Relaxed structures: P63mc AlN(11-20) on F-43m GaP(110)

3 cells of AlN(11-20) on 4 of GaP(110), with [1-100] along [001]; the film is strained by +3.0% and +1.2% in the plane and −0.9% along its normal. The learned potential PET-MAD placed the film on the substrate, for up to three pairs of terminations. DFT then relaxed up to 6 Å on each side of the interface, with the rest of the substrate held and the rest of the film rigid, and the same atoms of each slab alone.

The interface (72 Al, 40 Ga, 72 N and 40 P atoms), relaxed in r2SCAN+rVV10:
224
Lattice="0 5.4344 0 -15.3709 0 0 0 0 50.4" pbc="T T F"
P -11.534 1.202 7.168
P -7.692 1.202 7.168
P -3.849 1.202 7.168
P -0.006 1.202 7.168
Ga -13.455 2.338 7.768
Ga -9.613 2.338 7.768
Ga -5.77 2.338 7.768
Ga -1.927 2.338 7.768
Ga -11.529 0.001 9.217
Ga -7.686 0.001 9.217
Ga -3.843 0.001 9.217
Ga -0.001 0.001 9.217
P -13.452 4.078 9.303
P -9.609 4.078 9.303
P -5.766 4.078 9.303
P -1.924 4.078 9.303
P -11.529 1.336 11.194
P -7.686 1.336 11.194
P -3.843 1.336 11.194
P -0.001 1.336 11.194
Ga -13.448 2.704 11.232
Ga -9.606 2.704 11.232
Ga -5.763 2.704 11.232
Ga -1.92 2.704 11.232
Ga -11.528 0 13.13
Ga -7.685 0 13.13
Ga -3.843 0 13.13
Ga 0 0 13.13
P -13.45 4.076 13.13
P -9.607 4.076 13.13
P -5.764 4.076 13.13
P -1.921 4.076 13.13
P -11.528 1.359 15.052
P -7.685 1.359 15.052
P -3.843 1.359 15.052
P 0 1.359 15.052
Ga -13.45 2.717 15.052
Ga -9.607 2.717 15.052
Ga -5.764 2.717 15.052
Ga -1.921 2.717 15.052
Ga -11.528 0 16.973
Ga -7.685 0 16.973
Ga -3.843 0 16.973
Ga 0 0 16.973
P -13.45 4.076 16.973
P -9.607 4.076 16.973
P -5.764 4.076 16.973
P -1.921 4.076 16.973
P -11.528 1.359 18.894
P -7.685 1.359 18.894
P -3.843 1.359 18.894
P 0 1.359 18.894
Ga -13.45 2.717 18.894
Ga -9.607 2.717 18.894
Ga -5.764 2.717 18.894
Ga -1.921 2.717 18.894
Ga -3.826 0.005 20.782
P -5.77 4.102 20.757
P -1.919 4.097 20.752
Ga -15.357 5.423 20.826
Ga -7.716 5.418 20.817
Ga -11.53 0.027 20.86
P -13.426 4.063 20.892
P -9.635 4.067 20.867
Ga -5.732 2.634 22.556
Ga -1.907 2.72 22.625
P -3.811 1.309 22.677
P -7.728 1.391 22.735
P -0.039 1.358 22.717
Ga -13.51 2.668 22.83
P -11.517 1.355 22.872
Ga -9.599 2.803 22.859
P -5.715 3.959 24.416
P -1.783 4.059 24.491
Ga -7.206 0.164 24.641
Ga -3.802 5.299 24.598
Ga -11.671 0.026 24.848
Ga -0.288 0.379 24.892
P -9.456 4.206 24.941
P -13.209 3.583 25.046
N -9.498 3.03 26.337
N -6.901 1.171 26.365
Al -1.008 3.018 26.426
N -14.331 3.066 26.389
Al -13.886 1.131 26.454
N -11.94 1.052 26.488
Al -3.403 1.165 26.548
N -1.47 1.237 26.503
Al -11.436 2.841 26.462
Al -5.93 2.853 26.455
Al -8.712 1.309 26.573
N -4.174 2.768 26.762
Al -6.063 0.214 27.89
N -6.782 3.865 27.889
Al -11.284 0.195 28.011
N -4.16 0.177 28.049
N -14.394 0.264 28.049
N -9.358 0.28 27.961
Al -0.952 0.278 28.005
N -11.879 3.839 27.998
Al -3.51 3.845 28.023
Al -13.804 3.919 28.021
Al -8.672 3.936 27.951
N -1.553 3.919 27.999
N -11.851 1.155 29.534
Al -8.645 1.177 29.526
N -6.732 1.153 29.457
Al -3.552 1.164 29.535
N -1.606 1.182 29.543
Al -11.229 2.947 29.534
N -14.411 2.968 29.527
N -9.296 2.976 29.47
Al -6.074 2.966 29.477
Al -0.984 2.975 29.527
Al -13.784 1.179 29.557
N -4.164 2.959 29.603
N -9.288 0.251 31.045
Al -6.09 0.252 31.036
Al -8.649 3.883 31.048
N -6.736 3.881 31.03
N -14.409 0.25 31.075
Al -11.221 0.247 31.071
N -4.172 0.247 31.083
Al -0.981 0.258 31.064
Al -13.79 3.889 31.068
N -11.847 3.884 31.057
Al -3.534 3.89 31.081
N -1.595 3.897 31.07
Al -13.782 1.167 32.598
N -11.85 1.173 32.597
Al -8.658 1.167 32.598
N -6.726 1.173 32.597
Al -3.535 1.167 32.598
N -1.603 1.173 32.597
N -14.41 2.967 32.598
Al -11.219 2.973 32.598
N -9.287 2.967 32.598
Al -6.095 2.973 32.598
N -4.163 2.967 32.598
Al -0.972 2.973 32.598
N -14.41 0.25 34.135
Al -11.219 0.255 34.135
N -9.287 0.25 34.135
Al -6.095 0.255 34.135
N -4.163 0.25 34.135
Al -0.972 0.255 34.135
Al -13.782 3.885 34.135
N -11.85 3.89 34.135
Al -8.658 3.885 34.135
N -6.726 3.89 34.135
Al -3.535 3.885 34.135
N -1.603 3.89 34.135
Al -13.782 1.167 35.672
N -11.85 1.173 35.672
Al -8.658 1.167 35.672
N -6.726 1.173 35.672
Al -3.535 1.167 35.672
N -1.603 1.173 35.672
N -14.41 2.967 35.672
Al -11.219 2.973 35.672
N -9.287 2.967 35.672
Al -6.095 2.973 35.672
N -4.163 2.967 35.672
Al -0.972 2.973 35.672
N -14.41 0.25 37.209
Al -11.219 0.255 37.209
N -9.287 0.25 37.209
Al -6.095 0.255 37.209
N -4.163 0.25 37.209
Al -0.972 0.255 37.209
Al -13.782 3.885 37.209
N -11.85 3.89 37.209
Al -8.658 3.885 37.209
N -6.726 3.89 37.209
Al -3.535 3.885 37.209
N -1.603 3.89 37.209
Al -13.782 1.171 38.741
N -11.852 1.174 38.743
Al -8.658 1.171 38.741
N -6.728 1.174 38.743
Al -3.535 1.171 38.741
N -1.605 1.174 38.743
N -14.415 2.967 38.743
Al -11.22 2.971 38.742
N -9.291 2.967 38.743
Al -6.097 2.971 38.742
N -4.167 2.967 38.743
Al -0.973 2.971 38.742
N -14.41 0.26 40.278
Al -11.222 0.252 40.26
N -9.286 0.26 40.278
Al -6.098 0.252 40.26
N -4.162 0.26 40.278
Al -0.975 0.252 40.26
Al -13.785 3.889 40.26
N -11.849 3.882 40.278
Al -8.661 3.889 40.26
N -6.726 3.882 40.278
Al -3.538 3.889 40.26
N -1.602 3.882 40.278
N -11.864 1.175 41.831
N -6.74 1.175 41.831
N -1.617 1.175 41.831
N -14.427 2.965 41.83
N -9.303 2.965 41.83
N -4.179 2.965 41.83
Al -13.796 1.183 41.863
Al -8.672 1.183 41.863
Al -3.548 1.183 41.863
Al -11.233 2.96 41.865
Al -6.11 2.96 41.865
Al -0.986 2.96 41.865
Al -11.12 0.079 43.139
Al -5.996 0.079 43.139
Al -0.873 0.079 43.139
Al -13.682 4.063 43.135
Al -8.558 4.063 43.135
Al -3.435 4.063 43.135
N -14.473 0.229 43.298
N -9.35 0.229 43.298
N -4.226 0.229 43.298
N -11.911 3.912 43.301
N -6.787 3.912 43.301
N -1.664 3.912 43.301

The strained slab of P63mc AlN(11-20) alone (72 Al and 72 N atoms), relaxed in r2SCAN+rVV10:
144
Lattice="0 5.4344 0 -15.3709 0 0 0 0 30.24" pbc="T T F"
N -11.912 1.188 6.71
N -6.788 1.188 6.71
N -1.665 1.188 6.71
N -14.474 2.939 6.71
N -9.35 2.939 6.71
N -4.227 2.939 6.709
Al -13.687 1.333 6.873
Al -8.563 1.333 6.873
Al -3.439 1.333 6.873
Al -11.125 2.793 6.873
Al -6.001 2.793 6.873
Al -0.877 2.793 6.873
N -14.43 0.241 8.19
Al -11.238 0.236 8.152
N -9.306 0.241 8.19
Al -6.114 0.236 8.152
N -4.183 0.241 8.19
Al -0.991 0.236 8.152
Al -13.8 3.89 8.152
N -11.868 3.885 8.19
Al -8.676 3.89 8.152
N -6.745 3.886 8.19
Al -3.553 3.89 8.152
N -1.621 3.885 8.19
N -11.853 1.158 9.74
N -6.729 1.158 9.74
N -1.605 1.158 9.74
N -14.414 2.968 9.74
N -9.291 2.968 9.74
N -4.167 2.968 9.74
Al -13.788 1.164 9.754
Al -8.665 1.164 9.754
Al -3.541 1.164 9.754
Al -11.226 2.962 9.754
Al -6.103 2.962 9.754
Al -0.979 2.962 9.754
N -14.419 0.241 11.279
Al -11.226 0.248 11.275
N -9.295 0.241 11.279
Al -6.103 0.248 11.275
N -4.171 0.241 11.279
Al -0.979 0.248 11.275
Al -13.787 3.878 11.275
N -11.856 3.884 11.279
Al -8.664 3.878 11.275
N -6.733 3.884 11.279
Al -3.54 3.878 11.275
N -1.609 3.884 11.279
Al -13.788 1.16 12.814
N -11.856 1.165 12.814
Al -8.664 1.16 12.814
N -6.732 1.165 12.814
Al -3.54 1.16 12.814
N -1.608 1.165 12.814
N -14.416 2.96 12.815
Al -11.225 2.965 12.814
N -9.292 2.96 12.815
Al -6.101 2.965 12.814
N -4.169 2.96 12.815
Al -0.977 2.965 12.814
N -14.416 0.243 14.352
Al -11.225 0.248 14.351
N -9.292 0.243 14.352
Al -6.101 0.248 14.351
N -4.169 0.243 14.352
Al -0.977 0.248 14.351
Al -13.788 3.877 14.351
N -11.856 3.883 14.351
Al -8.664 3.877 14.351
N -6.732 3.883 14.351
Al -3.54 3.877 14.351
N -1.608 3.883 14.351
Al -13.788 1.16 15.889
N -11.856 1.165 15.888
Al -8.664 1.16 15.889
N -6.732 1.165 15.888
Al -3.54 1.16 15.889
N -1.608 1.165 15.888
N -14.416 2.96 15.889
Al -11.225 2.965 15.889
N -9.292 2.96 15.889
Al -6.101 2.965 15.889
N -4.169 2.96 15.889
Al -0.977 2.965 15.889
N -14.416 0.243 17.426
Al -11.225 0.248 17.426
N -9.292 0.243 17.426
Al -6.101 0.248 17.426
N -4.169 0.243 17.426
Al -0.977 0.248 17.426
Al -13.788 3.877 17.426
N -11.856 3.883 17.425
Al -8.664 3.877 17.426
N -6.732 3.883 17.425
Al -3.54 3.877 17.426
N -1.608 3.883 17.425
Al -13.788 1.163 18.958
N -11.858 1.166 18.959
Al -8.664 1.163 18.958
N -6.734 1.166 18.959
Al -3.54 1.163 18.958
N -1.61 1.166 18.959
N -14.42 2.959 18.96
Al -11.226 2.963 18.958
N -9.297 2.959 18.96
Al -6.102 2.963 18.958
N -4.173 2.959 18.96
Al -0.979 2.963 18.958
Al -11.228 0.245 20.477
Al -6.104 0.245 20.477
Al -0.981 0.245 20.477
N -14.415 0.253 20.495
N -9.292 0.253 20.495
N -4.168 0.253 20.495
Al -13.79 3.881 20.476
N -11.855 3.875 20.495
Al -8.667 3.881 20.476
N -6.731 3.875 20.495
Al -3.543 3.881 20.476
N -1.608 3.875 20.495
N -11.87 1.168 22.047
N -6.746 1.168 22.047
N -1.622 1.168 22.047
N -14.432 2.958 22.047
N -9.308 2.958 22.047
N -4.185 2.958 22.047
Al -13.801 1.175 22.079
Al -8.678 1.175 22.079
Al -3.554 1.175 22.079
Al -11.239 2.953 22.081
Al -6.116 2.953 22.081
Al -0.992 2.953 22.081
Al -11.126 0.072 23.355
Al -6.002 0.072 23.355
Al -0.878 0.072 23.355
Al -13.687 4.056 23.352
Al -8.564 4.056 23.352
Al -3.44 4.056 23.352
N -14.479 0.222 23.515
N -9.355 0.222 23.515
N -4.232 0.222 23.515
N -11.917 3.904 23.518
N -6.793 3.904 23.518
N -1.669 3.904 23.518
